Relaxed structures from a DFT study of the reaction O-MoCl4* + GeH4 → O-MoHCl3* + GeH3Cl (ligand swap with a co-reactant; following O-H* + MoCl5 → O-MoCl4* + HCl; the grafted Mo is bonded to one O of the surface) on α-cristobalite SiO2(101) with 4.9 single silanols per nm²

They can include metastable forms and reference structures, such as a clean host or a free molecule. Learned potentials proposed many of the starting structures, and made any amorphous part.

A slab (4 Cl, 1 Ge, 19 H, 1 Mo, 64 O and 32 Si atoms, net moment 1 μB), relaxed in r2SCAN+rVV10 with the first 40 atoms held:
121
Lattice="12.8567 0 0 -2.0524 12.6918 0 0 0 27.5" pbc="T T F"
H 7.08 2.814 6
H 3.353 5.987 6
H -0.375 9.16 6
H 8.755 12.333 6
H 1.73 0.184 6.474
H 10.859 3.357 6.474
H 7.132 6.53 6.474
H 3.405 9.703 6.474
O 5.86 1.102 7.332
O 2.133 4.275 7.332
O 11.262 7.448 7.332
O 7.535 10.621 7.332
Si 6.589 2.542 7.355
Si 2.862 5.715 7.355
Si -0.866 8.888 7.355
Si 8.264 12.061 7.355
Si 2.254 0.294 7.843
O 9.266 0.518 7.774
Si 11.383 3.467 7.843
O 5.539 3.691 7.774
Si 7.656 6.64 7.843
O 1.812 6.864 7.774
Si 3.929 9.813 7.843
O 10.942 10.037 7.774
O 0 2.816 7.898
O 9.129 5.989 7.898
O 5.402 9.162 7.898
O 1.675 12.335 7.898
Si 5.232 0.017 8.345
O 2.383 1.84 8.29
Si 1.505 3.19 8.345
O 11.512 5.013 8.29
Si 10.634 6.363 8.345
O 7.785 8.186 8.29
Si 6.907 9.536 8.345
O 4.058 11.358 8.29
O 7.806 2.577 8.414
O 4.078 5.75 8.414
O 0.351 8.923 8.414
O 9.48 12.096 8.414
Si 1.649 8.062 8.849
Si 10.774 11.24 8.843
Si 9.107 1.718 8.853
O 10.408 2.675 8.863
Si 5.378 4.893 8.855
O 6.68 5.847 8.863
O 2.948 9.024 8.867
O -0.769 12.184 8.867
O 5.256 0.636 9.843
O 1.541 3.833 9.821
O 10.648 7.006 9.825
O 6.953 10.165 9.825
O 8.932 1.131 10.346
O 1.447 7.479 10.342
O 10.526 10.672 10.331
O 5.185 4.325 10.354
O 0.16 2.117 11.235
Si 4.655 0.407 11.318
Si 0.906 3.554 11.274
O 9.272 5.326 11.285
Si 10.029 6.755 11.295
O 5.501 8.513 11.263
Si 6.318 9.912 11.28
O 1.81 11.673 11.3
O -0.135 4.733 11.633
O 5.308 11.129 11.607
O 3.633 1.588 11.702
O 9.007 7.946 11.668
Si 11.067 10.842 11.84
Si 9.456 1.336 11.868
Si 5.718 4.518 11.875
Si 1.974 7.619 11.865
O -0.316 10.16 11.917
O 7.184 3.875 12.046
O 3.456 7.028 12.036
O 10.931 0.709 12.068
O 9.578 2.898 12.242
Si 1.201 10.53 12.233
O 5.84 6.077 12.276
O 2.081 9.199 12.264
O -1.591 12.389 12.259
O 5.819 0.381 12.437
Si 12.473 1.078 12.361
O 2.083 3.591 12.378
Si 8.717 4.26 12.378
O 11.23 6.778 12.378
Si 4.987 7.441 12.37
O 7.477 9.918 12.399
O 8.417 0.563 12.835
Si 3.402 2.764 12.804
O 4.69 3.737 12.85
Si -0.348 5.874 12.766
O 0.955 6.839 12.837
Si 8.802 9.082 12.814
O 10.08 10.076 12.845
Si 5.117 12.231 12.773
O -0.2 1.761 13.825
O 1.246 11.162 13.789
O 8.811 4.873 13.872
O 5.218 8.034 13.862
H 4.954 8.94 14.066
O 4.945 11.387 14.145
H 9.684 5.081 14.224
O -0.7 5.187 14.193
H 0.646 1.616 14.27
O 3.028 2.158 14.257
O 8.662 8.463 14.295
H -0.369 4.297 14.354
H 7.843 8.003 14.502
H 3.664 1.682 14.804
H 4.507 11.778 14.91
Mo 1.132 11.001 15.555
Cl -0.388 9.311 15.736
Cl 2.802 9.475 15.979
Cl -0.562 12.48 16.104
Cl 4.704 0.002 16.202
H 1.194 10.758 17.703
H -0.993 10.668 18.847
Ge 0.449 11.088 19.023
H 0.62 12.574 19.251
H 1.177 10.256 20.066

A slab (4 Cl, 1 Ge, 19 H, 1 Mo, 64 O and 32 Si atoms, net moment 1 μB), relaxed in r2SCAN+rVV10 with the first 40 atoms held:
121
Lattice="12.8567 0 0 -2.0524 12.6918 0 0 0 27.5" pbc="T T F"
H 7.08 2.814 6
H 3.353 5.987 6
H -0.375 9.16 6
H 8.755 12.333 6
H 1.73 0.184 6.474
H 10.859 3.357 6.474
H 7.132 6.53 6.474
H 3.405 9.703 6.474
O 5.86 1.102 7.332
O 2.133 4.275 7.332
O 11.262 7.448 7.332
O 7.535 10.621 7.332
Si 6.589 2.542 7.355
Si 2.862 5.715 7.355
Si -0.866 8.888 7.355
Si 8.264 12.061 7.355
Si 2.254 0.294 7.843
O 9.266 0.518 7.774
Si 11.383 3.467 7.843
O 5.539 3.691 7.774
Si 7.656 6.64 7.843
O 1.812 6.864 7.774
Si 3.929 9.813 7.843
O 10.942 10.037 7.774
O 0 2.816 7.898
O 9.129 5.989 7.898
O 5.402 9.162 7.898
O 1.675 12.335 7.898
Si 5.232 0.017 8.345
O 2.383 1.84 8.29
Si 1.505 3.19 8.345
O 11.512 5.013 8.29
Si 10.634 6.363 8.345
O 7.785 8.186 8.29
Si 6.907 9.536 8.345
O 4.058 11.358 8.29
O 7.806 2.577 8.414
O 4.078 5.75 8.414
O 0.351 8.923 8.414
O 9.48 12.096 8.414
Si 1.649 8.063 8.849
Si 10.774 11.24 8.844
Si 9.107 1.718 8.853
O 10.408 2.675 8.862
Si 5.378 4.893 8.855
O 6.68 5.848 8.863
O 2.948 9.024 8.867
O -0.769 12.184 8.867
O 5.256 0.636 9.842
O 1.54 3.832 9.821
O 10.649 7.007 9.825
O 6.953 10.164 9.825
O 8.933 1.133 10.347
O 1.445 7.48 10.342
O 10.527 10.672 10.332
O 5.187 4.327 10.355
O 0.156 2.119 11.238
Si 4.653 0.409 11.317
Si 0.903 3.555 11.274
O 9.27 5.326 11.279
Si 10.027 6.755 11.293
O 5.497 8.516 11.264
Si 6.317 9.914 11.281
O 1.807 11.676 11.3
O -0.136 4.735 11.631
O 5.309 11.133 11.606
O 3.632 1.593 11.697
O 9.006 7.947 11.663
Si 11.066 10.842 11.841
Si 9.455 1.338 11.87
Si 5.716 4.522 11.877
Si 1.971 7.622 11.865
O -0.317 10.162 11.921
O 3.453 7.028 12.034
O 10.93 0.711 12.072
O 7.183 3.881 12.053
O 9.575 2.9 12.243
Si 1.2 10.533 12.235
O 5.837 6.082 12.277
O 2.079 9.201 12.264
O -1.593 12.39 12.259
O 5.817 0.384 12.435
Si 12.472 1.079 12.364
O 2.08 3.594 12.379
Si 8.717 4.264 12.378
O 11.226 6.777 12.378
Si 4.982 7.445 12.371
O 7.476 9.916 12.4
O 8.415 0.565 12.837
Si 3.401 2.766 12.802
O 4.687 3.741 12.849
Si -0.35 5.876 12.766
O 0.951 6.842 12.837
Si 8.802 9.08 12.812
O 10.077 10.077 12.845
Si 5.114 12.234 12.773
O -0.198 1.759 13.83
O 1.249 11.166 13.792
O 8.819 4.882 13.869
O 5.209 8.038 13.862
H 4.961 8.949 14.064
O 4.939 11.388 14.144
H 9.695 5.076 14.222
O -0.702 5.187 14.193
H 0.646 1.609 14.275
O 3.028 2.155 14.253
O 8.666 8.455 14.291
H -0.362 4.301 14.357
H 7.864 7.961 14.49
H 3.671 1.683 14.795
H 4.497 11.779 14.908
Mo 1.129 10.992 15.556
Cl -0.391 9.287 15.693
Cl 2.797 9.465 15.986
Cl -0.56 12.451 16.132
Cl 2.652 12.683 16.197
H 1.146 10.91 17.725
H 0.916 8.714 18.813
Ge 0.513 10.167 18.933
H -0.981 10.386 18.854
H 1.138 10.846 20.14

A slab (3 Cl, 16 H, 1 Mo, 64 O and 32 Si atoms, net moment 1 μB), relaxed in r2SCAN+rVV10 with the first 40 atoms held:
116
Lattice="12.8567 0 0 -2.0524 12.6918 0 0 0 27.5" pbc="T T F"
H 7.08 2.814 6
H 3.353 5.987 6
H -0.375 9.16 6
H 8.755 12.333 6
H 1.73 0.184 6.474
H 10.859 3.357 6.474
H 7.132 6.53 6.474
H 3.405 9.703 6.474
O 5.86 1.102 7.332
O 2.133 4.275 7.332
O 11.262 7.448 7.332
O 7.535 10.621 7.332
Si 6.589 2.542 7.355
Si 2.862 5.715 7.355
Si -0.866 8.888 7.355
Si 8.264 12.061 7.355
Si 2.254 0.294 7.843
O 9.266 0.518 7.774
Si 11.383 3.467 7.843
O 5.539 3.691 7.774
Si 7.656 6.64 7.843
O 1.812 6.864 7.774
Si 3.929 9.813 7.843
O 10.942 10.037 7.774
O 0 2.816 7.898
O 9.129 5.989 7.898
O 5.402 9.162 7.898
O 1.675 12.335 7.898
Si 5.232 0.017 8.345
O 2.383 1.84 8.29
Si 1.505 3.19 8.345
O 11.512 5.013 8.29
Si 10.634 6.363 8.345
O 7.785 8.186 8.29
Si 6.907 9.536 8.345
O 4.058 11.358 8.29
O 7.806 2.577 8.414
O 4.078 5.75 8.414
O 0.351 8.923 8.414
O 9.48 12.096 8.414
Si 1.648 8.063 8.849
Si 10.774 11.24 8.843
Si 9.108 1.719 8.853
O 10.408 2.675 8.862
Si 5.378 4.893 8.854
O 6.68 5.848 8.863
O 2.948 9.024 8.867
O -0.769 12.184 8.867
O 1.545 3.836 9.819
O 10.652 7.013 9.822
O 6.953 10.167 9.824
O 5.241 0.614 9.851
O 8.938 1.136 10.349
O 1.444 7.482 10.343
O 10.525 10.673 10.331
O 5.193 4.329 10.356
O 0.173 2.119 11.24
Si 4.659 0.42 11.34
Si 0.91 3.56 11.271
O 9.266 5.338 11.271
Si 10.029 6.764 11.289
O 5.483 8.54 11.271
Si 6.316 9.929 11.282
O 1.809 11.692 11.403
O -0.137 4.735 11.622
O 5.317 11.157 11.602
O 3.65 1.622 11.698
O 9.01 7.957 11.659
Si 11.074 10.841 11.837
Si 9.472 1.352 11.867
Si 5.727 4.54 11.874
Si 1.972 7.62 11.864
O -0.313 10.155 11.912
O 3.454 7.022 12.026
O 10.944 0.722 12.069
O 7.19 3.892 12.056
O 9.59 2.916 12.232
O 5.851 6.103 12.26
O 2.082 9.194 12.279
Si 1.191 10.522 12.299
O -1.581 12.388 12.257
O 5.845 0.423 12.436
Si 12.488 1.079 12.364
O 2.084 3.608 12.378
Si 8.725 4.275 12.374
O 11.227 6.778 12.374
Si 4.978 7.454 12.368
O 7.477 9.924 12.399
O 8.438 0.586 12.845
Si 3.414 2.795 12.8
Si -0.351 5.872 12.759
O 0.952 6.837 12.836
Si 8.804 9.088 12.809
O 10.081 10.084 12.846
Si 5.135 12.26 12.768
O 4.694 3.776 12.856
O -0.182 1.753 13.832
O 8.834 4.893 13.865
O 5.191 8.036 13.865
O 1.168 11.052 13.884
H 4.964 8.951 14.069
O 4.956 11.401 14.132
H 9.712 5.068 14.222
O -0.706 5.18 14.183
H 0.658 1.605 14.284
O 3.058 2.177 14.253
O 8.674 8.463 14.288
H -0.364 4.296 14.351
H 7.896 7.933 14.484
H 3.745 1.878 14.859
H 4.72 11.84 14.956
Mo 1.435 11.327 15.628
Cl 4.964 0.322 16.222
Cl 2.98 9.788 16.293
Cl -0.301 12.62 16.353
H 0.565 10.302 16.606

A slab (3 Cl, 16 H, 1 Mo, 64 O and 32 Si atoms, net moment 1 μB), relaxed in r2SCAN+rVV10 with the first 40 atoms held:
116
Lattice="12.8567 0 0 -2.0524 12.6918 0 0 0 27.5" pbc="T T F"
H 7.08 2.814 6
H 3.353 5.987 6
H -0.375 9.16 6
H 8.755 12.333 6
H 1.73 0.184 6.474
H 10.859 3.357 6.474
H 7.132 6.53 6.474
H 3.405 9.703 6.474
O 5.86 1.102 7.332
O 2.133 4.275 7.332
O 11.262 7.448 7.332
O 7.535 10.621 7.332
Si 6.589 2.542 7.355
Si 2.862 5.715 7.355
Si -0.866 8.888 7.355
Si 8.264 12.061 7.355
Si 2.254 0.294 7.843
O 9.266 0.518 7.774
Si 11.383 3.467 7.843
O 5.539 3.691 7.774
Si 7.656 6.64 7.843
O 1.812 6.864 7.774
Si 3.929 9.813 7.843
O 10.942 10.037 7.774
O 0 2.816 7.898
O 9.129 5.989 7.898
O 5.402 9.162 7.898
O 1.675 12.335 7.898
Si 5.232 0.017 8.345
O 2.383 1.84 8.29
Si 1.505 3.19 8.345
O 11.512 5.013 8.29
Si 10.634 6.363 8.345
O 7.785 8.186 8.29
Si 6.907 9.536 8.345
O 4.058 11.358 8.29
O 7.806 2.577 8.414
O 4.078 5.75 8.414
O 0.351 8.923 8.414
O 9.48 12.096 8.414
Si 1.645 8.063 8.844
Si 9.104 1.717 8.862
O 10.407 2.671 8.865
Si 5.378 4.895 8.858
O 6.682 5.846 8.864
O 2.951 9.017 8.868
Si 10.784 11.239 8.853
O -0.774 12.199 8.862
O 5.226 0.673 9.821
O 1.523 3.835 9.819
O 10.635 6.998 9.827
O 6.978 10.164 9.824
O 1.4 7.467 10.323
O 8.904 1.149 10.367
O 5.179 4.369 10.374
O 10.645 10.662 10.355
O 0.039 2.181 11.225
O 5.503 8.494 11.215
Si 4.576 0.449 11.275
Si 0.833 3.593 11.252
O 9.23 5.32 11.279
Si 9.985 6.756 11.282
Si 6.304 9.903 11.258
O 1.742 11.717 11.263
O 5.266 11.116 11.529
O -0.18 4.804 11.579
O 8.96 7.956 11.627
O 3.574 1.649 11.656
Si 1.91 7.654 11.843
Si 9.368 1.329 11.914
Si 5.648 4.574 11.915
Si 11.09 10.896 11.897
O 3.385 7.026 12.006
O 10.853 0.746 12.145
O 7.114 3.955 12.14
O 2.065 9.227 12.196
O -0.29 10.299 12.203
O -1.659 12.467 12.25
O 9.446 2.887 12.323
O 5.755 6.131 12.35
Si 4.893 7.496 12.335
O 5.768 0.434 12.367
Si 12.399 1.141 12.373
O 1.987 3.613 12.38
Si 8.664 4.298 12.412
O 11.163 6.8 12.388
O 7.426 9.912 12.416
Si 1.278 10.617 12.351
Si -0.397 5.909 12.747
Si 5 12.209 12.686
Si 3.32 2.795 12.784
O 0.89 6.892 12.834
Si 8.782 9.087 12.787
O 10.018 10.129 12.818
O 8.337 0.483 12.851
O 4.594 3.786 12.854
O 5.001 8.343 13.725
O -0.231 1.834 13.83
O 1.687 11.237 13.82
O 8.843 4.987 13.873
H 4.925 10.419 14.036
O 4.561 11.323 14.015
H 0.657 1.759 14.206
O 2.942 2.153 14.221
H 9.742 5.038 14.224
O -0.744 5.176 14.155
H -0.389 4.293 14.307
H 8.363 7.516 14.323
O 8.68 8.421 14.25
H 4.38 8.169 14.447
H 3.634 1.777 14.785
Mo 2.541 11.312 15.463
Cl 2.7 9.019 15.832
Cl 5.315 0.773 15.873
H 4.046 11.075 16.159
Cl 0.903 11.464 16.986

A slab (3 Cl, 16 H, 1 Mo, 64 O and 32 Si atoms, net moment 1 μB), relaxed in r2SCAN+rVV10 with the first 40 atoms held:
116
Lattice="12.8567 0 0 -2.0524 12.6918 0 0 0 27.5" pbc="T T F"
H 7.08 2.814 6
H 3.353 5.987 6
H -0.375 9.16 6
H 8.755 12.333 6
H 1.73 0.184 6.474
H 10.859 3.357 6.474
H 7.132 6.53 6.474
H 3.405 9.703 6.474
O 5.86 1.102 7.332
O 2.133 4.275 7.332
O 11.262 7.448 7.332
O 7.535 10.621 7.332
Si 6.589 2.542 7.355
Si 2.862 5.715 7.355
Si -0.866 8.888 7.355
Si 8.264 12.061 7.355
Si 2.254 0.294 7.843
O 9.266 0.518 7.774
Si 11.383 3.467 7.843
O 5.539 3.691 7.774
Si 7.656 6.64 7.843
O 1.812 6.864 7.774
Si 3.929 9.813 7.843
O 10.942 10.037 7.774
O 0 2.816 7.898
O 9.129 5.989 7.898
O 5.402 9.162 7.898
O 1.675 12.335 7.898
Si 5.232 0.017 8.345
O 2.383 1.84 8.29
Si 1.505 3.19 8.345
O 11.512 5.013 8.29
Si 10.634 6.363 8.345
O 7.785 8.186 8.29
Si 6.907 9.536 8.345
O 4.058 11.358 8.29
O 7.806 2.577 8.414
O 4.078 5.75 8.414
O 0.351 8.923 8.414
O 9.48 12.096 8.414
Si 1.649 8.064 8.85
Si 10.775 11.239 8.843
Si 9.108 1.718 8.854
O 10.408 2.675 8.863
Si 5.377 4.892 8.855
O 6.68 5.847 8.864
O 2.95 9.023 8.867
O -0.77 12.185 8.867
O 5.258 0.638 9.84
O 1.539 3.833 9.821
O 10.645 7.006 9.825
O 6.953 10.161 9.827
O 8.94 1.133 10.35
O 1.441 7.495 10.348
O 10.53 10.664 10.329
O 5.181 4.327 10.356
O 0.144 2.119 11.226
Si 4.65 0.395 11.311
Si 0.894 3.553 11.269
O 9.259 5.328 11.28
Si 10.02 6.756 11.292
O 5.503 8.506 11.268
Si 6.316 9.907 11.281
O 1.814 11.658 11.281
O -0.14 4.735 11.631
O 5.301 11.122 11.601
O 3.621 1.574 11.692
O 9.001 7.949 11.662
Si 11.069 10.84 11.837
Si 9.45 1.342 11.876
Si 5.705 4.514 11.88
Si 1.964 7.63 11.873
O -0.313 10.165 11.929
O 3.445 7.033 12.034
O 10.924 0.718 12.099
O 7.173 3.878 12.055
O 9.565 2.904 12.249
O -1.597 12.391 12.243
O 5.819 6.071 12.291
O 2.071 9.202 12.303
Si 1.201 10.545 12.255
O 5.813 0.375 12.431
Si 12.472 1.08 12.36
O 2.066 3.573 12.381
Si 8.706 4.267 12.38
O 11.22 6.777 12.375
Si 4.975 7.441 12.376
O 7.473 9.918 12.402
O 8.406 0.564 12.835
Si 3.39 2.747 12.794
O 4.675 3.721 12.846
Si -0.357 5.876 12.765
O 0.945 6.84 12.839
Si 8.801 9.082 12.812
O 10.077 10.079 12.843
Si 5.111 12.227 12.764
O -0.169 1.752 13.827
O 1.247 11.232 13.78
O 8.802 4.889 13.87
O 5.196 8.036 13.868
H 4.974 8.954 14.066
O 4.938 11.37 14.131
H 0.73 1.728 14.182
O 3.013 2.124 14.245
H 9.676 5.084 14.229
O -0.715 5.191 14.192
O 8.672 8.459 14.291
H -0.373 4.309 14.369
H 7.881 7.951 14.495
H 3.681 1.688 14.788
H 4.643 11.807 14.939
Mo 1.421 10.985 15.547
Cl -0.237 9.499 15.958
Cl 4.835 0.107 16.147
Cl 2.986 9.583 16.388
H 0.413 11.914 16.495

A slab (3 Cl, 16 H, 1 Mo, 64 O and 32 Si atoms, net moment 1 μB), relaxed in r2SCAN+rVV10 with the first 40 atoms held:
116
Lattice="12.8567 0 0 -2.0524 12.6918 0 0 0 27.5" pbc="T T F"
H 7.08 2.814 6
H 3.353 5.987 6
H -0.375 9.16 6
H 8.755 12.333 6
H 1.73 0.184 6.474
H 10.859 3.357 6.474
H 7.132 6.53 6.474
H 3.405 9.703 6.474
O 5.86 1.102 7.332
O 2.133 4.275 7.332
O 11.262 7.448 7.332
O 7.535 10.621 7.332
Si 6.589 2.542 7.355
Si 2.862 5.715 7.355
Si -0.866 8.888 7.355
Si 8.264 12.061 7.355
Si 2.254 0.294 7.843
O 9.266 0.518 7.774
Si 11.383 3.467 7.843
O 5.539 3.691 7.774
Si 7.656 6.64 7.843
O 1.812 6.864 7.774
Si 3.929 9.813 7.843
O 10.942 10.037 7.774
O 0 2.816 7.898
O 9.129 5.989 7.898
O 5.402 9.162 7.898
O 1.675 12.335 7.898
Si 5.232 0.017 8.345
O 2.383 1.84 8.29
Si 1.505 3.19 8.345
O 11.512 5.013 8.29
Si 10.634 6.363 8.345
O 7.785 8.186 8.29
Si 6.907 9.536 8.345
O 4.058 11.358 8.29
O 7.806 2.577 8.414
O 4.078 5.75 8.414
O 0.351 8.923 8.414
O 9.48 12.096 8.414
Si 1.649 8.063 8.849
Si 10.774 11.24 8.843
Si 9.108 1.718 8.853
O 10.409 2.675 8.863
Si 5.378 4.894 8.854
O 6.68 5.848 8.863
O 2.948 9.024 8.867
O -0.769 12.184 8.868
O 1.544 3.836 9.819
O 10.652 7.013 9.822
O 6.954 10.17 9.822
O 5.242 0.614 9.851
O 8.939 1.135 10.349
O 1.445 7.483 10.343
O 10.525 10.671 10.331
O 5.193 4.331 10.357
O 0.179 2.118 11.244
Si 4.662 0.42 11.341
Si 0.913 3.56 11.273
O 9.276 5.335 11.277
Si 10.033 6.764 11.291
O 5.493 8.536 11.267
Si 6.319 9.928 11.279
O 1.814 11.692 11.408
O -0.136 4.732 11.629
O 5.315 11.152 11.6
O 3.653 1.621 11.7
O 9.011 7.954 11.662
Si 11.077 10.837 11.835
Si 9.475 1.348 11.866
Si 5.732 4.539 11.873
Si 1.977 7.62 11.864
O -0.309 10.152 11.907
O 3.46 7.024 12.022
O 10.949 0.718 12.064
O 7.195 3.89 12.05
O 9.593 2.911 12.234
O 5.856 6.101 12.264
O 2.085 9.193 12.282
Si 1.194 10.521 12.299
O -1.577 12.384 12.255
O 5.851 0.424 12.434
Si 12.492 1.074 12.364
O 2.091 3.61 12.376
Si 8.729 4.271 12.375
O 11.235 6.783 12.372
Si 4.984 7.454 12.366
O 7.482 9.929 12.395
O 8.444 0.578 12.845
Si 3.419 2.796 12.801
Si -0.347 5.875 12.761
O 0.96 6.835 12.837
Si 8.805 9.088 12.809
O 10.087 10.079 12.846
Si 5.138 12.257 12.765
O 4.7 3.774 12.856
O -0.181 1.742 13.836
O 8.831 4.884 13.868
O 5.197 8.04 13.862
O 1.166 11.05 13.885
H 4.959 8.954 14.062
O 4.956 11.396 14.129
H 9.707 5.07 14.226
O -0.706 5.192 14.189
H 0.659 1.593 14.288
O 3.063 2.179 14.253
O 8.665 8.466 14.288
H -0.35 4.316 14.371
H 7.868 7.967 14.488
H 3.751 1.89 14.863
H 4.748 11.837 14.959
Mo 1.433 11.328 15.628
Cl 4.963 0.32 16.225
Cl 2.977 9.788 16.291
Cl -0.302 12.623 16.355
H 0.562 10.306 16.606

A molecule (1 Cl, 1 Ge and 3 H atoms), relaxed in r2SCAN+rVV10:
5
pbc="F F F"
Cl 1.18 0.374 -1.554
Ge -0.1 -0.032 0.131
H 0.636 0.456 1.367
H -0.327 -1.533 0.159
H -1.39 0.734 -0.103
